Relaxed structures from a DFT study of the gas-phase protolysis Cu(iPr-amd) + CH3OH → Cu(CH3O) + HiPr-amd; HiPr-amd: N,N'-diisopropylacetamidine, iPr-amd: N,N'-diisopropylacetamidinate

They can include metastable forms and fragments. Learned potentials proposed many of the starting structures.

A free molecule (8 C, 18 H and 2 N atoms, singlet), relaxed in ωB97X-D3(BJ):
28
pbc="F F F"
C 0.723 1.529 -1.665
H 0.894 2.538 -1.26
H 1.701 1.111 -1.943
H 0.118 1.631 -2.577
C 0.034 0.654 -0.633
N 0.524 0.276 0.482
C 1.865 0.684 0.876
H 2.2 1.591 0.336
C 1.855 1.015 2.369
H 1.539 0.132 2.948
H 2.855 1.324 2.715
H 1.145 1.828 2.581
C 2.851 -0.445 0.565
H 2.541 -1.366 1.086
H 3.872 -0.186 0.891
H 2.877 -0.662 -0.515
N -1.253 0.298 -0.97
H -1.517 0.402 -1.935
C -2.026 -0.654 -0.18
H -1.863 -0.376 0.872
C -1.536 -2.09 -0.38
H -0.467 -2.16 -0.135
H -2.087 -2.787 0.272
H -1.685 -2.409 -1.425
C -3.505 -0.496 -0.525
H -3.687 -0.732 -1.588
H -3.848 0.533 -0.337
H -4.119 -1.184 0.075

The products' complex (9 C, 1 Cu, 21 H, 2 N and 1 O atoms, singlet), relaxed in ωB97X-D3(BJ):
34
pbc="F F F"
Cu 0.858 0.667 -0.774
C -1.136 -1.621 2.277
H -0.277 -2.187 2.666
H -1.97 -2.322 2.137
H -1.431 -0.885 3.039
C -0.78 -0.931 0.975
N -1.6 -1.257 -0.054
C -1.608 -0.709 -1.413
H -0.565 -0.674 -1.77
C -2.376 -1.676 -2.309
H -3.426 -1.771 -1.981
H -1.915 -2.675 -2.305
H -2.383 -1.304 -3.344
C -2.196 0.702 -1.449
H -1.667 1.367 -0.751
H -2.086 1.131 -2.456
H -3.265 0.682 -1.179
N 0.217 -0.116 0.849
C 1.097 0.16 1.998
H 0.608 -0.144 2.936
C 2.394 -0.634 1.845
H 3.078 -0.434 2.685
H 2.899 -0.352 0.907
H 2.195 -1.717 1.807
C 1.361 1.662 2.085
H 0.417 2.222 2.164
H 1.982 1.893 2.965
H 1.891 2.016 1.185
C 2.431 2.164 -2.577
H 2.493 2.493 -3.637
H 3.399 1.661 -2.351
H 2.413 3.094 -1.964
O 1.323 1.347 -2.384
H -2.375 -1.853 0.179

The reactants' complex (9 C, 1 Cu, 21 H, 2 N and 1 O atoms, singlet), relaxed in ωB97X-D3(BJ):
34
pbc="F F F"
Cu 2.111 -0.447 -0.098
C -1.926 -0.747 0.726
H -2.208 -1.677 0.214
H -1.971 -0.939 1.809
H -2.675 0.014 0.486
C -0.519 -0.324 0.335
N 0.471 -1.222 0.453
C 0.242 -2.61 0.824
H -0.631 -2.695 1.494
C -0.011 -3.478 -0.413
H -0.886 -3.123 -0.979
H -0.179 -4.533 -0.141
H 0.862 -3.427 -1.086
C 1.456 -3.115 1.602
H 1.625 -2.502 2.5
H 1.33 -4.166 1.91
H 2.36 -3.051 0.971
N -0.246 0.895 -0.097
C -1.252 1.953 -0.131
H -2.217 1.572 -0.515
C -1.485 2.549 1.262
H -2.222 3.369 1.232
H -0.537 2.946 1.66
H -1.85 1.786 1.968
C -0.79 3.038 -1.107
H -1.541 3.839 -1.191
H 0.154 3.492 -0.762
H -0.622 2.613 -2.109
C 2.399 1.737 -2.113
H 3.446 1.539 -2.392
H 1.74 1.131 -2.76
H 2.187 2.804 -2.299
O 2.217 1.426 -0.74
H 1.169 1.352 -0.511
